Relaxed surfaces of Sc5AsSe4 (Immm)

Miller indices refer to the conventional cell with roughly a = 3.9 Å, b = 5.5 Å, c = 19.4 Å. A slab's termination, or an adsorbate's site, needn't be the most stable one. Unless it was free, the lattice is the bulk crystal's, which may come from another functional.

A (010) slab (3 As, 15 Sc and 12 Se atoms), relaxed in RPBE:
30
Lattice="3.9132 0 0 0 19.6003 0 0 0 20.4292" pbc="T T F"
Se 1.957 1.961 7.236
Se 1.957 17.639 7.236
Se 1.957 5.868 7.273
As 1.957 9.8 7.306
Se 1.957 13.732 7.273
Sc 0 7.944 7.623
Sc 0 11.657 7.623
Sc 0 0 7.661
Sc 0 3.921 7.658
Sc 0 15.679 7.658
As 0 0 10.215
Sc 1.957 1.9 10.215
Se 0 3.896 10.215
Sc 1.957 5.845 10.215
Se 0 7.818 10.215
Sc 1.957 9.8 10.215
Se 0 11.782 10.215
Sc 1.957 13.755 10.215
Se 0 15.704 10.215
Sc 1.957 17.7 10.215
Sc 0 0 12.768
Sc 0 3.921 12.771
Sc 0 7.944 12.806
Sc 0 11.657 12.806
Sc 0 15.679 12.771
As 1.957 9.8 13.123
Se 1.957 1.961 13.193
Se 1.957 5.868 13.156
Se 1.957 13.732 13.156
Se 1.957 17.639 13.193

A (010) slab with H added as an adsorbate (6 As, 1 H, 30 Sc and 24 Se atoms), relaxed in RPBE with the first 40 atoms held:
61
Lattice="7.8264 0 0 0 19.6003 0 0 0 20.4292" pbc="T T F"
Se 1.957 1.961 5.986
Se 5.87 1.961 5.986
Se 1.957 5.868 6.023
Se 5.87 5.868 6.023
Se 1.957 13.732 6.023
Se 5.87 13.732 6.023
Se 1.957 17.639 5.986
Se 5.87 17.639 5.986
As 1.957 9.8 6.056
As 5.87 9.8 6.056
Sc 0 0 6.411
Sc 3.913 0 6.411
Sc 0 3.921 6.408
Sc 3.913 3.921 6.408
Sc 0 7.944 6.373
Sc 3.913 7.944 6.373
Sc 0 11.657 6.373
Sc 3.913 11.657 6.373
Sc 0 15.679 6.408
Sc 3.913 15.679 6.408
As 0 0 8.965
As 3.913 0 8.965
Sc 1.957 1.9 8.965
Sc 5.87 1.9 8.965
Se 0 3.896 8.965
Se 3.913 3.896 8.965
Sc 1.957 5.845 8.965
Sc 5.87 5.845 8.965
Se 0 7.818 8.965
Se 3.913 7.818 8.965
Sc 1.957 9.8 8.965
Sc 5.87 9.8 8.965
Se 0 11.782 8.965
Se 3.913 11.782 8.965
Sc 1.957 13.755 8.965
Sc 5.87 13.755 8.965
Se 0 15.704 8.965
Se 3.913 15.704 8.965
Sc 1.957 17.7 8.965
Sc 5.87 17.7 8.965
Sc 0 0.002 11.52
Sc 3.913 3.92 11.529
Sc 0 15.674 11.522
Sc 3.913 15.679 11.522
Sc 3.913 19.582 11.513
Sc 0 7.945 11.563
Sc 3.913 7.96 11.555
Sc 0 11.665 11.558
Sc 3.913 11.66 11.557
Sc 0 3.924 11.801
Se 1.982 5.901 11.847
Se 5.844 5.901 11.847
Se 1.981 1.934 11.886
Se 5.845 1.934 11.886
As 1.953 9.811 11.868
As 5.874 9.811 11.868
Se 1.958 13.732 11.907
Se 5.868 13.732 11.907
Se 1.952 17.629 11.94
Se 5.874 17.629 11.94
H 0 3.927 13.635

A (010) slab with H added as an adsorbate (6 As, 1 H, 30 Sc and 24 Se atoms), relaxed in RPBE with the first 40 atoms held:
61
Lattice="7.8264 0 0 0 19.6003 0 0 0 20.4292" pbc="T T F"
Se 1.957 1.961 5.986
Se 5.87 1.961 5.986
Se 1.957 5.868 6.023
Se 5.87 5.868 6.023
Se 1.957 13.732 6.023
Se 5.87 13.732 6.023
Se 1.957 17.639 5.986
Se 5.87 17.639 5.986
As 1.957 9.8 6.056
As 5.87 9.8 6.056
Sc 0 0 6.411
Sc 3.913 0 6.411
Sc 0 3.921 6.408
Sc 3.913 3.921 6.408
Sc 0 7.944 6.373
Sc 3.913 7.944 6.373
Sc 0 11.657 6.373
Sc 3.913 11.657 6.373
Sc 0 15.679 6.408
Sc 3.913 15.679 6.408
As 0 0 8.965
As 3.913 0 8.965
Sc 1.957 1.9 8.965
Sc 5.87 1.9 8.965
Se 0 3.896 8.965
Se 3.913 3.896 8.965
Sc 1.957 5.845 8.965
Sc 5.87 5.845 8.965
Se 0 7.818 8.965
Se 3.913 7.818 8.965
Sc 1.957 9.8 8.965
Sc 5.87 9.8 8.965
Se 0 11.782 8.965
Se 3.913 11.782 8.965
Sc 1.957 13.755 8.965
Sc 5.87 13.755 8.965
Se 0 15.704 8.965
Se 3.913 15.704 8.965
Sc 1.957 17.7 8.965
Sc 5.87 17.7 8.965
Sc 3.967 8.022 11.548
Sc 7.773 8.022 11.548
Sc 0.009 15.65 11.518
Sc 3.904 15.65 11.518
Sc 3.988 19.52 11.506
Sc 7.752 19.52 11.506
Sc 0.014 11.701 11.555
Sc 3.899 11.701 11.555
Sc 0.375 3.925 11.671
Sc 3.538 3.925 11.671
Se 1.957 6.175 11.718
Se 1.957 1.663 11.774
Se 5.87 1.995 11.893
Se 5.87 5.831 11.853
As 1.957 9.848 11.858
As 5.87 9.875 11.894
Se 1.957 13.733 11.919
Se 5.87 13.731 11.913
Se 1.957 17.593 11.924
Se 5.87 17.571 11.974
H 1.957 3.939 12.958

A (010) slab with OH added as an adsorbate (6 As, 1 H, 1 O, 30 Sc and 24 Se atoms), relaxed in RPBE with the first 40 atoms held:
62
Lattice="7.8264 0 0 0 19.6003 0 0 0 20.4292" pbc="T T F"
Se 1.957 1.961 5.986
Se 5.87 1.961 5.986
Se 1.957 5.868 6.023
Se 5.87 5.868 6.023
Se 1.957 13.732 6.023
Se 5.87 13.732 6.023
Se 1.957 17.639 5.986
Se 5.87 17.639 5.986
As 1.957 9.8 6.056
As 5.87 9.8 6.056
Sc 0 0 6.411
Sc 3.913 0 6.411
Sc 0 3.921 6.408
Sc 3.913 3.921 6.408
Sc 0 7.944 6.373
Sc 3.913 7.944 6.373
Sc 0 11.657 6.373
Sc 3.913 11.657 6.373
Sc 0 15.679 6.408
Sc 3.913 15.679 6.408
As 0 0 8.965
As 3.913 0 8.965
Sc 1.957 1.9 8.965
Sc 5.87 1.9 8.965
Se 0 3.896 8.965
Se 3.913 3.896 8.965
Sc 1.957 5.845 8.965
Sc 5.87 5.845 8.965
Se 0 7.818 8.965
Se 3.913 7.818 8.965
Sc 1.957 9.8 8.965
Sc 5.87 9.8 8.965
Se 0 11.782 8.965
Se 3.913 11.782 8.965
Sc 1.957 13.755 8.965
Sc 5.87 13.755 8.965
Se 0 15.704 8.965
Se 3.913 15.704 8.965
Sc 1.957 17.7 8.965
Sc 5.87 17.7 8.965
Sc 0 0.001 11.516
Sc 3.914 0.035 11.513
Sc 0 3.93 11.522
Sc 3.914 3.92 11.52
Sc 3.912 15.685 11.519
Sc 0.001 7.93 11.558
Sc 3.914 7.935 11.555
Sc 0.002 11.646 11.554
Sc 3.914 11.618 11.555
Se 1.976 13.704 11.831
Se 5.852 13.705 11.841
Se 1.951 1.972 11.946
Se 5.876 1.972 11.946
Se 1.959 5.867 11.909
Se 5.868 5.867 11.909
As 1.952 9.785 11.876
As 5.876 9.785 11.875
Se 1.977 17.661 11.87
Se 5.851 17.66 11.869
Sc 0.001 15.669 12.182
O 7.825 15.656 14.051
H 7.57 15.231 14.878

A (010) slab (6 As, 30 Sc and 24 Se atoms), relaxed in RPBE with the first 40 atoms held:
60
Lattice="7.8264 0 0 0 19.6003 0 0 0 20.4292" pbc="T T F"
Se 1.957 1.961 5.986
Se 5.87 1.961 5.986
Se 1.957 5.868 6.023
Se 5.87 5.868 6.023
Se 1.957 13.732 6.023
Se 5.87 13.732 6.023
Se 1.957 17.639 5.986
Se 5.87 17.639 5.986
As 1.957 9.8 6.056
As 5.87 9.8 6.056
Sc 0 0 6.411
Sc 3.913 0 6.411
Sc 0 3.921 6.408
Sc 3.913 3.921 6.408
Sc 0 7.944 6.373
Sc 3.913 7.944 6.373
Sc 0 11.657 6.373
Sc 3.913 11.657 6.373
Sc 0 15.679 6.408
Sc 3.913 15.679 6.408
As 0 0 8.965
As 3.913 0 8.965
Sc 1.957 1.9 8.965
Sc 5.87 1.9 8.965
Se 0 3.896 8.965
Se 3.913 3.896 8.965
Sc 1.957 5.845 8.965
Sc 5.87 5.845 8.965
Se 0 7.818 8.965
Se 3.913 7.818 8.965
Sc 1.957 9.8 8.965
Sc 5.87 9.8 8.965
Se 0 11.782 8.965
Se 3.913 11.782 8.965
Sc 1.957 13.755 8.965
Sc 5.87 13.755 8.965
Se 0 15.704 8.965
Se 3.913 15.704 8.965
Sc 1.957 17.7 8.965
Sc 5.87 17.7 8.965
Sc 0 3.917 11.521
Sc 3.913 3.917 11.521
Sc 0 15.677 11.518
Sc 3.913 15.679 11.521
Sc 0 19.598 11.518
Sc 3.913 19.597 11.518
Sc 0 7.941 11.557
Sc 3.913 7.941 11.557
Sc 0 11.652 11.556
Sc 3.913 11.652 11.557
Se 1.957 1.958 11.947
Se 5.87 1.958 11.947
Se 1.957 5.864 11.91
Se 5.87 5.864 11.91
As 1.957 9.797 11.875
As 5.87 9.797 11.875
Se 1.956 13.731 11.909
Se 5.87 13.731 11.91
Se 1.956 17.636 11.948
Se 5.87 17.636 11.947

A (105) slab with H added as an adsorbate (3 As, 1 H, 15 Sc and 12 Se atoms), relaxed in RPBE with the first 20 atoms held:
31
Lattice="5.5292 0 0 -2.7646 13.8474 0 0 0 20.5742" pbc="T T F"
Se 0 0.018 6.111
Se 2.765 2.749 6.093
As 0 5.557 6.069
Se 2.765 8.355 6.093
Se 0 11.085 6.074
Sc 2.765 5.551 6.42
Sc 0 8.234 6.445
Sc 0 2.877 6.463
Sc 2.765 11.102 6.505
Sc 0 13.837 6.506
As 0 2.789 9.037
Sc 2.765 2.789 9.037
Sc 0 5.509 8.987
Se 2.765 5.572 9.004
Se 0 8.31 9.011
Sc 2.765 8.345 9.047
Sc 0 11.08 9.028
Se 2.765 0.006 9.071
Sc 0 0.069 9.087
Se 2.765 11.116 9.063
Sc 0 2.705 11.62
Sc 0 8.316 11.582
Sc 2.765 11.209 11.636
Sc 2.765 0.018 11.661
Se 2.765 2.776 11.932
Se 0 5.559 11.86
Sc 2.765 5.562 11.854
Se 2.765 8.38 11.932
As 0 0.025 11.999
Se 0 11.071 11.96
H 2.765 5.601 13.681

A (105) slab with H added as an adsorbate (3 As, 1 H, 15 Sc and 12 Se atoms), relaxed in RPBE with the first 20 atoms held:
31
Lattice="5.5292 0 0 -2.7646 13.8474 0 0 0 20.5742" pbc="T T F"
Se 0 0.018 6.111
Se 2.765 2.749 6.093
As 0 5.557 6.069
Se 2.765 8.355 6.093
Se 0 11.085 6.074
Sc 2.765 5.551 6.42
Sc 0 8.234 6.445
Sc 0 2.877 6.463
Sc 2.765 11.102 6.505
Sc 0 13.837 6.506
As 0 2.789 9.037
Sc 2.765 2.789 9.037
Sc 0 5.509 8.987
Se 2.765 5.572 9.004
Se 0 8.31 9.011
Sc 2.765 8.345 9.047
Sc 0 11.08 9.028
Se 2.765 0.006 9.071
Sc 0 0.069 9.087
Se 2.765 11.116 9.063
Sc 0.045 2.675 11.603
Sc 2.699 11.246 11.626
Sc 2.757 0.04 11.659
Sc 3.073 5.808 11.711
Sc -0.352 8.105 11.719
Se 0.298 5.41 11.77
Se 2.431 8.515 11.816
Se -0.086 11.059 11.949
As 5.522 0.031 12.02
Se 2.83 2.853 11.957
H 4.131 6.947 13.003

A (105) slab with OH added as an adsorbate (3 As, 1 H, 1 O, 15 Sc and 12 Se atoms), relaxed in RPBE with the first 20 atoms held:
32
Lattice="5.5292 0 0 -2.7646 13.8474 0 0 0 20.5742" pbc="T T F"
Se 0 0.018 6.111
Se 2.765 2.749 6.093
As 0 5.557 6.069
Se 2.765 8.355 6.093
Se 0 11.085 6.074
Sc 2.765 5.551 6.42
Sc 0 8.234 6.445
Sc 0 2.877 6.463
Sc 2.765 11.102 6.505
Sc 0 13.837 6.506
As 0 2.789 9.037
Sc 2.765 2.789 9.037
Sc 0 5.509 8.987
Se 2.765 5.572 9.004
Se 0 8.31 9.011
Sc 2.765 8.345 9.047
Sc 0 11.08 9.028
Se 2.765 0.006 9.071
Sc 0 0.069 9.087
Se 2.765 11.116 9.063
Sc 0 2.694 11.607
Sc -0.001 8.335 11.571
Sc 2.764 11.219 11.635
Sc 2.766 0.001 11.66
Se 0.002 5.562 11.842
Se 2.764 2.786 11.92
Se 2.766 8.37 11.915
As 0.001 0.025 12.007
Se 0.001 11.07 11.97
Sc 2.761 5.564 12.253
O 2.747 5.58 14.125
H 2.232 5.433 14.926

A (105) slab (3 As, 15 Sc and 12 Se atoms), relaxed in RPBE with the first 20 atoms held:
30
Lattice="5.5292 0 0 -2.7646 13.8474 0 0 0 20.5742" pbc="T T F"
Se 0 0.018 6.111
Se 2.765 2.749 6.093
As 0 5.557 6.069
Se 2.765 8.355 6.093
Se 0 11.085 6.074
Sc 2.765 5.551 6.42
Sc 0 8.234 6.445
Sc 0 2.877 6.463
Sc 2.765 11.102 6.505
Sc 0 13.837 6.506
As 0 2.789 9.037
Sc 2.765 2.789 9.037
Sc 0 5.509 8.987
Se 2.765 5.572 9.004
Se 0 8.31 9.011
Sc 2.765 8.345 9.047
Sc 0 11.08 9.028
Se 2.765 0.006 9.071
Sc 0 0.069 9.087
Se 2.765 11.116 9.063
Sc -0.005 2.711 11.612
Sc 2.764 5.587 11.57
Sc -0.005 8.332 11.575
Sc 2.761 11.21 11.636
Sc 2.759 0.044 11.659
As -0.005 0.031 12.013
Se 2.76 2.835 11.984
Se -0.001 5.571 11.965
Se 2.761 8.351 11.986
Se -0.003 11.081 11.973

A (010) slab with N added as an adsorbate (6 As, 1 N, 30 Sc and 24 Se atoms), relaxed in RPBE with the first 40 atoms held:
61
Lattice="7.8264 0 0 0 19.6003 0 0 0 20.4292" pbc="T T F"
Se 1.957 1.961 5.986
Se 5.87 1.961 5.986
Se 1.957 5.868 6.023
Se 5.87 5.868 6.023
Se 1.957 13.732 6.023
Se 5.87 13.732 6.023
Se 1.957 17.639 5.986
Se 5.87 17.639 5.986
As 1.957 9.8 6.056
As 5.87 9.8 6.056
Sc 0 0 6.411
Sc 3.913 0 6.411
Sc 0 3.921 6.408
Sc 3.913 3.921 6.408
Sc 0 7.944 6.373
Sc 3.913 7.944 6.373
Sc 0 11.657 6.373
Sc 3.913 11.657 6.373
Sc 0 15.679 6.408
Sc 3.913 15.679 6.408
As 0 0 8.965
As 3.913 0 8.965
Sc 1.957 1.9 8.965
Sc 5.87 1.9 8.965
Se 0 3.896 8.965
Se 3.913 3.896 8.965
Sc 1.957 5.845 8.965
Sc 5.87 5.845 8.965
Se 0 7.818 8.965
Se 3.913 7.818 8.965
Sc 1.957 9.8 8.965
Sc 5.87 9.8 8.965
Se 0 11.782 8.965
Se 3.913 11.782 8.965
Sc 1.957 13.755 8.965
Sc 5.87 13.755 8.965
Se 0 15.704 8.965
Se 3.913 15.704 8.965
Sc 1.957 17.7 8.965
Sc 5.87 17.7 8.965
Sc 3.957 3.835 11.515
Sc 7.783 3.835 11.515
Sc 4.071 11.8 11.545
Sc 7.669 11.8 11.545
Sc 0.03 15.728 11.52
Sc 3.883 15.728 11.52
Sc 0 19.579 11.517
Sc 3.913 19.579 11.517
Sc 0.252 8.015 11.721
Sc 3.662 8.015 11.721
Se 1.957 5.636 11.8
Se 5.87 5.851 11.845
As 1.957 10.184 11.834
Se 1.957 1.916 11.932
As 5.87 9.793 11.874
Se 1.957 13.782 11.885
Se 5.87 17.645 11.95
Se 5.87 1.905 11.975
Se 5.87 13.842 11.953
Se 1.957 17.659 11.959
N 1.957 8.458 12.697

A (010) slab with N added as an adsorbate (6 As, 1 N, 30 Sc and 24 Se atoms), relaxed in RPBE with the first 40 atoms held:
61
Lattice="7.8264 0 0 0 19.6003 0 0 0 20.4292" pbc="T T F"
Se 1.957 1.961 5.986
Se 5.87 1.961 5.986
Se 1.957 5.868 6.023
Se 5.87 5.868 6.023
Se 1.957 13.732 6.023
Se 5.87 13.732 6.023
Se 1.957 17.639 5.986
Se 5.87 17.639 5.986
As 1.957 9.8 6.056
As 5.87 9.8 6.056
Sc 0 0 6.411
Sc 3.913 0 6.411
Sc 0 3.921 6.408
Sc 3.913 3.921 6.408
Sc 0 7.944 6.373
Sc 3.913 7.944 6.373
Sc 0 11.657 6.373
Sc 3.913 11.657 6.373
Sc 0 15.679 6.408
Sc 3.913 15.679 6.408
As 0 0 8.965
As 3.913 0 8.965
Sc 1.957 1.9 8.965
Sc 5.87 1.9 8.965
Se 0 3.896 8.965
Se 3.913 3.896 8.965
Sc 1.957 5.845 8.965
Sc 5.87 5.845 8.965
Se 0 7.818 8.965
Se 3.913 7.818 8.965
Sc 1.957 9.8 8.965
Sc 5.87 9.8 8.965
Se 0 11.782 8.965
Se 3.913 11.782 8.965
Sc 1.957 13.755 8.965
Sc 5.87 13.755 8.965
Se 0 15.704 8.965
Se 3.913 15.704 8.965
Sc 1.957 17.7 8.965
Sc 5.87 17.7 8.965
Sc 3.942 0.076 11.523
Sc 7.794 0.097 11.505
Sc 0.005 3.957 11.52
Sc 3.906 3.957 11.52
Sc 7.805 11.573 11.55
Sc 0.011 7.901 11.554
Sc 3.907 7.899 11.554
Sc 3.949 11.6 11.569
Se 1.961 13.585 11.75
Se 5.915 13.565 11.827
Se 1.942 17.797 11.801
Se 1.954 2.013 11.942
Se 5.865 2.037 11.945
Se 1.956 5.874 11.921
Se 5.87 5.873 11.916
As 5.871 9.727 11.872
As 1.963 9.756 11.87
Se 5.897 17.793 11.875
Sc 4.222 15.65 12.078
Sc 1.552 15.666 13.416
N 3.334 15.665 13.772

A (105) slab with N added as an adsorbate (3 As, 1 N, 15 Sc and 12 Se atoms), relaxed in RPBE with the first 20 atoms held:
31
Lattice="5.5292 0 0 -2.7646 13.8474 0 0 0 20.5742" pbc="T T F"
Se 0 0.018 6.111
Se 2.765 2.749 6.093
As 0 5.557 6.069
Se 2.765 8.355 6.093
Se 0 11.085 6.074
Sc 2.765 5.551 6.42
Sc 0 8.234 6.445
Sc 0 2.877 6.463
Sc 2.765 11.102 6.505
Sc 0 13.837 6.506
As 0 2.789 9.037
Sc 2.765 2.789 9.037
Sc 0 5.509 8.987
Se 2.765 5.572 9.004
Se 0 8.31 9.011
Sc 2.765 8.345 9.047
Sc 0 11.08 9.028
Se 2.765 0.006 9.071
Sc 0 0.069 9.087
Se 2.765 11.116 9.063
Sc 0.004 2.908 11.602
Sc 2.772 5.563 11.573
Sc -0.055 8.262 11.568
Sc 2.576 11.368 11.791
Sc 0.38 13.771 11.816
As 0.366 0.243 11.939
Se -0.195 10.934 11.864
Se 2.808 2.833 11.98
Se 0.002 5.594 11.989
Se 2.707 8.34 11.956
N 1.877 12.913 12.838

A (105) slab with N added as an adsorbate (3 As, 1 N, 15 Sc and 12 Se atoms), relaxed in RPBE with the first 20 atoms held:
31
Lattice="5.5292 0 0 -2.7646 13.8474 0 0 0 20.5742" pbc="T T F"
Se 0 0.018 6.111
Se 2.765 2.749 6.093
As 0 5.557 6.069
Se 2.765 8.355 6.093
Se 0 11.085 6.074
Sc 2.765 5.551 6.42
Sc 0 8.234 6.445
Sc 0 2.877 6.463
Sc 2.765 11.102 6.505
Sc 0 13.837 6.506
As 0 2.789 9.037
Sc 2.765 2.789 9.037
Sc 0 5.509 8.987
Se 2.765 5.572 9.004
Se 0 8.31 9.011
Sc 2.765 8.345 9.047
Sc 0 11.08 9.028
Se 2.765 0.006 9.071
Sc 0 0.069 9.087
Se 2.765 11.116 9.063
Sc 0.022 2.677 11.616
Sc 2.739 11.219 11.638
Sc 2.763 0.02 11.676
Se 0.183 5.481 11.737
Se 2.571 8.412 11.772
As -0.002 0.019 11.998
Se 2.797 2.825 11.995
Se -0.036 11.056 11.97
Sc 3.119 5.779 12.694
Sc -0.43 7.989 12.812
N 4.079 6.857 13.907
